Relaxed structures: amorphous W32Ni25P25B18

A learned potential made each cell by melting and quenching, and DFT then relaxed it at 0 K.

A cell of the glass, with its volume free (B18Ni24P24W31), relaxed in r2SCAN:
97
Lattice="10.6173 0 0 0 10.6173 0 0 0 10.6173" pbc="T T T"
W 0.449 6.987 0.047
B 6.869 7.624 0.036
P 5.332 2.74 0.109
P 7.846 4.555 0.301
P 7.51 0.47 0.512
Ni 0.863 2.366 0.524
P 4.611 4.779 0.687
W 8.774 9.064 0.882
P 1.017 4.6 1.043
P 1.812 9.105 0.971
Ni 9.451 5.321 1.555
Ni 2.578 7.268 1.639
W 6.146 9.099 1.648
W 5.052 0.88 1.715
W 7.328 2.491 1.705
W 6.553 6.116 1.67
P 2.564 1.385 1.776
P 9.761 2.189 1.959
W 0.408 0.072 2.21
B 8.685 0.526 2.17
Ni 2.98 4.943 2.232
P 10.037 7.425 2.205
P 4.494 7.412 2.476
B 4.967 4.625 2.567
Ni 0.831 5.858 2.877
W 3.35 9.664 2.87
W 1.237 3.036 3.077
Ni 8.102 7.842 3.112
P 5.478 2.976 3.342
B 8.899 9.86 3.273
P 8.003 5.399 3.396
Ni 1.024 8.257 3.358
Ni 7.087 0.403 3.646
Ni 9.037 3.474 3.609
Ni 3.633 1.697 3.748
B 5.105 0.168 3.818
P 2.689 4.541 4.377
W 4.867 5.829 4.366
W 5.736 8.409 4.361
P 1.445 10.252 4.388
W 9.975 1.074 4.517
B 7.747 9.279 4.456
P 7.833 2.042 4.968
P 0.092 3.448 5.12
Ni 8.843 6.429 5.11
P 0.515 6.815 5.064
W 9.813 8.928 5.214
Ni 1.693 1.605 5.342
B 3.245 2.803 5.349
W 6.85 4.293 5.293
B 6.729 6.595 5.62
W 3.988 10.089 5.571
W 5.431 1.807 5.652
Ni 1.821 8.555 5.738
B 7.715 8.041 5.775
Ni 2.413 6.04 5.871
P 3.866 7.668 5.886
Ni 4.31 4.206 6.345
W 7.173 10.312 6.355
P 9.858 -0.001 6.829
W 10.517 5.165 6.809
B 5.862 5.607 6.891
Ni 7.623 2.32 7.073
W 10.352 2.399 7.27
W 5.885 8.034 7.257
P 2.373 10.161 7.403
W 2.869 2.1 7.485
W 8.134 6.023 7.465
B 8.753 3.915 7.649
B 6.959 4.212 7.679
Ni 8.538 8.531 7.716
Ni 4.052 6.383 7.82
W 0.551 8.458 7.962
W 4.69 0.125 8.078
P 1.508 4.049 8.098
B 6.758 0.963 8.269
W 5.354 2.76 8.342
Ni 0.849 0.524 8.548
P 3.652 4.402 8.534
B 10.075 6.587 8.693
B 7.181 7.477 8.946
W 8.872 0.224 8.975
P 2.443 7.34 9.052
B 1.275 2.384 9.165
W 6.12 5.609 9.395
W 6.641 9.51 9.401
W 8.033 2.64 9.541
W 10.202 4.352 9.533
B 9.58 8.341 9.499
Ni 2.65 9.521 9.516
B 10.23 1.973 9.585
Ni 8.536 6.563 10.121
Ni 3.384 1.592 10.173
Ni 0.259 9.674 10.297
Ni 2.741 5.528 10.357
W 4.552 7.583 10.494
P 4.483 10.091 10.463

A cell of the glass, with its volume free (B18Ni26P26W33), relaxed in r2SCAN:
103
Lattice="10.9213 0 0 0 10.9213 0 0 0 10.9213" pbc="T T T"
W 6.796 4.045 0.133
B 7.902 6.15 0.148
P 9.086 3.054 0.159
W 1.485 4.663 0.403
B 5.96 10.133 0.705
W 9.839 5.345 0.904
W 10.128 0.813 1.113
Ni 3.422 1.09 1.107
P 1.413 2.352 1.151
P 5.427 2.401 1.158
P 5.203 5.579 1.222
Ni 8.7 7.698 1.359
W 5.283 8.034 1.372
P 1.548 10.873 1.595
P 0.74 6.638 1.901
P 9.62 9.505 1.984
W 3.052 6.117 2.141
B 4.799 10.313 2.069
W 2.799 8.859 2.23
B 0.146 4.239 2.298
W 7.429 5.756 2.348
W 7.187 9.668 2.519
W 9.035 3.287 2.584
P 7.974 1.089 2.737
Ni 5.402 4.09 2.789
Ni 0.521 1.622 3.058
W 5.567 1.294 3.199
Ni 1.867 3.821 3.188
Ni 10.86 8.173 3.217
B 6.394 7.592 3.307
P 3.762 2.853 3.593
Ni 10.177 5.655 3.559
W 2.978 0.376 3.66
P 4.42 7.304 3.719
B 7.129 3.88 3.812
B 10.798 3.666 3.898
W 9.476 10.702 4.09
B 8.343 5.13 4.184
W 8.46 7.596 4.193
P 1.401 9.505 4.213
W 5.018 9.593 4.194
B 10.025 2.074 4.487
W 3.568 5.152 4.622
Ni 7.909 2.078 4.73
Ni 2.04 7.321 4.783
P 7.472 9.633 4.939
W 6.304 5.842 4.955
B 0.56 2.795 5.221
P 10.787 7.125 5.29
W 0.875 0.66 5.434
W 5.485 3.278 5.379
Ni 2.731 2.675 5.464
B 7.764 4.003 5.463
W 0.884 4.911 5.697
Ni 4.58 0.837 5.813
Ni 4.37 7.439 5.853
W 3.01 9.684 6.136
W 9.009 5.741 6.202
Ni 0.654 8.942 6.24
Ni 9.55 3.117 6.317
B 2.695 6.181 6.466
P 9.847 10.303 6.494
Ni 6.442 10.263 6.648
B 2.85 4.343 6.708
P 6.281 1.634 7.05
W 6.819 7.511 7.006
P 2.653 0.812 7.175
Ni 8.31 0.863 7.201
W 4.663 5.402 7.403
P 4.845 8.974 7.432
W 1.103 2.778 7.478
W 9.655 8.004 7.491
W 7.028 4.213 7.561
W 4.032 2.689 7.876
P 10.437 4.573 7.9
Ni 3.221 7.566 7.985
Ni 0.666 10.738 8.046
P 10.095 1.577 8.111
B 8.234 6.193 8.172
P 7.927 9.513 8.163
P 1.302 8.496 8.333
Ni 5.108 0.185 8.432
W 1.669 5.652 8.46
Ni 2.987 9.821 9.041
B 0.107 7.255 9.064
Ni 6.269 2.235 9.231
B 5.381 4.163 9.237
P 2.187 3.481 9.447
W 6.456 6.235 9.409
Ni 8.867 4.792 9.509
W 5.663 8.789 9.68
P 3.61 0.908 9.808
Ni 8.639 1.33 9.797
B 10.834 5.69 9.808
Ni 9.223 7.175 9.895
P 10.397 10.781 9.889
Ni 0.235 2.281 10.092
W 3.88 5.942 10.139
P 6.497 0.25 10.167
Ni 4.111 3.115 10.475
W 8.365 9.713 10.607
P 3.319 8.299 10.718
B 7.326 7.76 10.79

A cell of the glass, with its volume free (B18Ni24P24W31), relaxed in r2SCAN:
97
Lattice="10.6929 0 0 0 10.6929 0 0 0 10.6929" pbc="T T T"
W 4.019 6.684 0.139
Ni 1.27 3.99 0.293
P 7.692 2.785 0.842
W 5.434 3.971 0.764
B 3.099 4.841 0.824
W 3.64 9.737 0.905
P 9.851 1.593 1.015
P 2.333 1.024 1.087
Ni 8.076 4.967 1.163
P 6.271 6.339 1.151
Ni 1.642 6.346 1.319
Ni 5.416 1.228 1.439
P 6.082 9.762 1.468
B 0.084 4.95 1.668
Ni 10.322 7.719 1.651
B 2.908 7.792 1.736
W 0.412 10.262 1.671
W 7.986 0.479 1.996
W 3.32 2.949 1.97
B 1.74 4.514 2.195
B 9.465 6.029 2.363
W 0.771 2.313 2.611
W 5.024 7.895 2.566
P 9.084 9.168 2.781
Ni 9.599 4.061 2.937
W 3.605 5.689 2.923
B 5.185 2.393 3.028
B 5.177 4.169 3.051
W 7.238 3.325 3.246
W 3.644 0.627 3.327
B 8.12 5.42 3.322
Ni 2.688 9.029 3.296
B 1.437 0.062 3.613
W 0.625 5.819 3.757
B 2.069 3.969 3.863
Ni 0.408 8.601 3.957
B 8.253 1.574 4.053
B 7.78 10.66 4.194
W 10.004 0.307 4.28
B 9.602 2.568 4.25
W 8.876 7.231 4.325
P 6.603 8.108 4.294
B 0.203 3.714 4.5
W 6.16 5.651 4.464
W 6.052 1.174 4.667
W 4.025 3.283 4.761
P 2.229 7.601 4.922
W 1.675 1.906 5.018
Ni 4.434 7.462 5.131
Ni 2.722 5.493 5.309
W 8.815 4.6 5.448
P 6.575 3.318 5.71
P 3.788 0.85 5.755
P 10.063 9.178 5.857
W 7.643 9.529 6.018
W 0.351 6.991 6.233
Ni 0.588 4.435 6.309
P 5.17 9.182 6.401
P 0.346 0.621 6.495
B 7.086 5.552 6.738
P 8.49 6.915 6.705
W 4.908 5.03 6.82
P 2.633 3.728 6.884
Ni 7.065 1.195 7.079
Ni 6.227 7.391 7.257
W 4.901 2.365 7.395
P 9.81 3.372 7.548
Ni 2.181 5.818 7.641
Ni 4.068 10.665 7.706
W 7.41 3.625 7.946
W 0.045 9.44 8.199
P 4.076 6.71 8.326
B 1.026 7.387 8.329
Ni 6.266 9.813 8.272
P 8.351 10.675 8.3
Ni 10.495 1.472 8.372
P 2.362 9.664 8.475
Ni 9.623 7.125 8.593
B 5.536 3.344 9.31
W 3.387 4.106 9.295
W 6.123 5.606 9.256
Ni 4.222 8.748 9.259
P 1.482 2.5 9.409
P 8.546 5.376 9.456
P 6.332 8.011 9.471
W 6.805 1.501 9.737
P 1.625 6.017 9.722
Ni 1.52 0.351 9.91
W 4.052 1.595 9.982
W 9.622 3.324 10.004
Ni 9.522 0.113 10.185
B 5.386 10.44 10.276
W 1.613 8.381 10.448
P 9.725 8.609 10.368
Ni 7.405 9.652 10.429
Ni 8.036 7.191 10.642
Ni 10.301 5.874 10.678

A cell of the glass, with its volume free (B18Ni26P26W33), relaxed in r2SCAN:
103
Lattice="10.9523 0 0 0 10.9523 0 0 0 10.9523" pbc="T T T"
W 1.104 4.422 0.301
W 1.059 1.66 0.375
Ni 4.758 3.929 0.397
P 8.473 8.061 0.362
B 4.589 6.015 0.531
B 6.079 6.942 0.57
W 7.883 1.517 0.922
B 2.905 3.15 0.903
P 6.961 3.759 0.988
P 0.684 8.264 0.951
P 9.934 5.216 1.083
B 6.999 10.46 1.144
P 2.216 10.602 1.113
Ni 9.998 0.138 1.201
B 5.53 0.753 1.335
B 5.426 9.798 1.459
P 10.225 2.35 1.774
Ni 0.812 6.351 2.021
W 4.362 7.851 1.956
W 3.152 5.127 2.157
W 6.231 5.665 2.3
B 8.312 10.526 2.312
Ni 3.898 10.543 2.404
Ni 1.59 3 2.479
W 7.073 8.559 2.472
W 4.166 2.176 2.623
W 9.122 6.876 2.599
B 9.976 10.3 3.047
W 0.947 0.537 3.147
Ni 9.942 4.115 3.062
W 6.425 0.447 3.311
W 0.492 8.753 3.291
W 7.19 3.089 3.394
P 2.412 7.08 3.442
W 9.111 1.276 3.575
P 4.869 4.162 3.613
P 1.111 4.779 3.614
P 8.197 5.213 3.964
P 5.646 7.276 4.078
Ni 3.231 8.917 4.113
P 2.366 2.164 4.345
W 8.592 9.351 4.399
P 10.1 7.438 4.659
Ni 5.567 9.318 4.675
W 3.867 0.37 4.893
P 1.598 10.127 4.96
Ni 5.556 2.334 5.16
Ni 2.414 5.743 5.181
P 10.789 1.655 5.321
Ni 9.284 3.346 5.309
W 6.178 5.155 5.361
P 6.259 0.211 5.781
W 1.185 3.664 5.944
Ni 4.285 7.366 5.888
P 7.292 3.237 6.213
P 3.96 4.494 6.215
W 1.633 8.032 6.202
B 3.822 9.28 6.164
P 7.541 6.889 6.671
Ni 6.997 9.229 6.664
W 3.301 2.236 6.812
B 0.98 5.925 6.828
B 0.933 1.392 6.907
P 10.018 4.761 6.86
Ni 2.328 10.665 6.873
W 10.02 7.222 6.957
P 9.168 9.577 7.115
Ni 4.746 10.699 7.465
Ni 6.594 1.658 7.586
W 3.044 6.043 7.834
B 1.249 2.763 7.921
Ni 8.743 3.134 7.904
Ni 9.911 0.494 8.039
Ni 0.439 9.404 8.005
W 5.348 4.464 8.22
W 3.254 8.587 8.328
Ni 0.648 4.638 8.478
B 6.993 5.969 8.564
P 5.821 9.234 8.699
P 4.821 2.006 8.796
Ni 0.963 7.084 8.818
W 7.895 7.998 8.77
W 1.557 0.826 8.945
B 7.714 4.444 8.937
P 8.276 1.313 9.287
B 3.411 10.615 9.274
P 9.866 6.627 9.395
W 2.847 3.286 9.503
W 5.254 6.956 9.501
B 0.524 2.923 9.571
B 2.104 5.431 9.702
Ni 6.718 2.986 9.892
B 3.91 5.243 9.908
P 10.637 10.765 10.032
W 6.13 0.322 10.095
Ni 10.271 8.622 10.238
Ni 1.636 9.439 10.259
W 9.392 3.362 10.448
W 7.912 5.764 10.697
W 3.801 1.273 10.939
W 2.655 7.086 10.923
Ni 6.448 8.851 10.878
Ni 3.987 9.529 10.912

A cell of the glass, with its volume free (B18Ni24P24W31), relaxed in r2SCAN:
97
Lattice="10.6646 0 0 0 10.6646 0 0 0 10.6646" pbc="T T T"
B 6.619 2.25 0.011
Ni 0.417 3.935 0.136
W 4.442 1.65 0.21
P 10.354 1.904 0.397
Ni 2.134 5.577 0.615
W 7.359 7.976 0.757
P 3.807 3.818 0.928
P 7.949 5.45 0.904
P 0.489 8.256 1.043
Ni 9.96 6.346 1.111
Ni 8.193 1.723 1.219
P 2.783 0.411 1.357
W 6.303 3.629 1.695
W 2.932 8.044 1.683
P 5.263 9.09 1.724
B 7.941 10.226 1.676
Ni 0.604 0.309 1.77
W 4.446 5.859 1.86
P 0.632 4.847 2.148
Ni 9.577 8.977 2.287
W 6.056 0.689 2.41
Ni 10.24 2.838 2.354
B 2.343 6.02 2.57
B 8.802 7.085 2.642
Ni 6.957 6.213 2.707
Ni 9.145 4.945 2.975
P 8.041 2.826 3.177
W 7.19 8.784 3.431
W 8.859 0.534 3.483
W 0.59 7.015 3.453
Ni 2.544 0.452 3.562
P 0.481 1.441 3.688
P 5.569 4.82 3.719
P 2.123 8.91 3.665
W 4.388 9.16 4.354
Ni 0.413 9.952 4.403
B 6.992 1.584 4.452
W 0.863 4.028 4.454
W 3.349 5.734 4.495
Ni 4.685 1.535 4.622
Ni 8.649 6.748 4.608
B 6.14 10.658 4.569
P 3.218 3.283 4.78
P 9.3 8.833 4.756
W 5.972 6.827 5.037
P 9.165 4.547 5.075
B 6.37 9.131 5.446
Ni 2.061 7.934 5.585
W 7.985 0.004 5.837
P 3.366 0.17 5.813
W 1.501 1.659 5.832
P 1.093 5.979 5.759
W 5.488 3.859 5.896
B 3.976 7.36 5.995
B 6.195 1.635 6.052
B 10.271 3.139 6.087
W 8.063 2.83 6.314
Ni 10.363 7.597 6.391
Ni 7.889 5.483 6.588
B 5.337 8.366 6.595
P 1.089 9.733 6.629
P 9.89 1.194 6.749
Ni 5.435 10.511 6.726
W 7.755 8.035 6.795
Ni 3.907 1.937 7.177
Ni 0.899 4.029 7.354
W 3.353 8.987 7.505
W 2.568 6.219 7.622
W 5.332 6.268 7.591
P 4.024 4.278 7.719
B 6.719 4.342 7.755
B 9.322 6.61 7.803
Ni 9.881 9.735 7.914
P 1.621 2.018 8.19
B 8.361 4.113 8.255
W 6.499 2.086 8.376
B 0.317 6.59 8.359
P 4.768 0.391 8.744
W 9.779 2.478 8.749
W 5.837 8.613 8.855
P 1.267 9.8 9.013
Ni 9.863 5.122 9.116
P 8.165 8.966 9.099
W 7.549 6.17 9.154
B 3.917 7.473 9.181
B 1.226 5.25 9.27
W 2.69 3.647 9.457
W 5.475 4.196 9.737
W 1.778 7.63 9.738
Ni 9.777 7.654 9.715
B 8.085 1.468 9.819
Ni 1.563 0.996 10.13
W 3.589 9.602 10.248
Ni 8.036 3.704 10.254
P 5.429 6.682 10.345
W 6.636 10.594 10.471
W 9.41 10.368 10.576

A cell of the glass, with its volume free (B18Ni26P26W33), relaxed in r2SCAN:
103
Lattice="10.945 0 0 0 10.945 0 0 0 10.945" pbc="T T T"
Ni 1.482 8.434 0.081
Ni 8.739 4.568 0.265
Ni 4.028 5.508 0.3
W 7.817 1.306 0.443
Ni 6.056 10.167 0.543
W 6.519 6.275 0.704
Ni 1.694 10.882 0.745
W 10.492 2.312 0.909
P 3.957 3.401 0.949
Ni 10.9 6.352 0.92
P 9.991 10.878 0.871
W 6.259 3.649 1
W 1.739 4.258 1.152
P 7.72 8.418 1.185
Ni 4.826 1.333 1.362
B 10.385 4.423 1.612
P 4.805 7.491 1.856
P 9.77 7.965 1.873
W 2.47 6.946 2.036
P 1.328 9.124 2.141
Ni 7.969 10.325 2.162
P 2.822 1.068 2.339
B 6.571 1.958 2.318
W 3.762 9.67 2.298
B 6.152 0.277 2.392
B 9.334 0.959 2.466
W 8.55 3.126 2.647
W 4.332 5.075 2.949
W 9.205 5.823 2.915
P 1.332 2.674 2.988
P 6.839 4.808 3.01
W 6.895 7.224 3.204
W 10.233 9.967 3.208
W 0.882 5.223 3.409
Ni 6.164 9.605 3.512
Ni 10.555 1.693 3.916
B 9.366 7.961 3.873
W 4.589 0.826 3.977
W 7.479 0.979 4.169
B 2.55 6.504 4.16
Ni 1.853 8.571 4.187
W 4.434 7.697 4.289
P 3.704 3.169 4.365
B 7.621 3.677 4.531
B 10.364 6.542 4.627
B 8.903 2.486 4.912
P 3.457 9.902 4.923
W 6.232 5.399 5.324
Ni 8.455 6.811 5.294
P 0.163 10.571 5.298
W 1.411 3.448 5.386
W 9.685 4.492 5.396
B 6.535 7.763 5.383
W 8.355 9.59 5.367
Ni 10.667 8.342 5.487
B 5.797 1.282 5.726
W 3.577 5.244 5.724
Ni 1.136 6.315 5.676
W 5.712 9.793 5.965
B 8.748 0.856 6.189
Ni 4.716 2.877 6.35
B 7.139 0.47 6.471
Ni 10.159 2.201 6.541
W 7.284 2.867 6.491
P 1.304 1.282 6.653
B 7.987 5.334 6.795
Ni 4.886 7.32 6.788
W 1.769 9.69 6.844
P 2.763 7.305 6.969
B 0.696 7.771 7.136
P 9.33 8.613 7.427
P 0.081 4.004 7.479
W 10.068 6.342 7.492
W 7.27 7.403 7.455
P 4.039 10.065 7.647
W 10.254 10.8 7.732
Ni 5.566 0.82 7.761
Ni 1.764 5.244 7.775
W 5.95 4.838 7.876
P 3.616 4.088 8.007
W 8.135 1.395 8.489
P 3.827 1.98 8.491
W 8.742 4.111 8.454
Ni 1.81 0.832 8.705
Ni 3.789 6.195 8.832
Ni 1.766 7.691 8.823
W 5.858 9.321 8.873
Ni 10.579 2.15 8.964
P 0.964 9.758 9.298
P 5.867 6.831 9.373
P 8.481 10.159 9.597
Ni 5.775 2.163 9.745
B 6.623 0.234 9.758
W 0.159 4.553 9.944
P 9.345 6.319 9.881
B 7.396 3.296 10.041
Ni 7.843 7.991 10.012
B 9.086 2.739 10.169
P 1.325 2.423 10.284
P 2.033 6.284 10.506
Ni 3.267 1.615 10.566
W 4.207 8.132 10.582
P 3.944 10.488 10.921
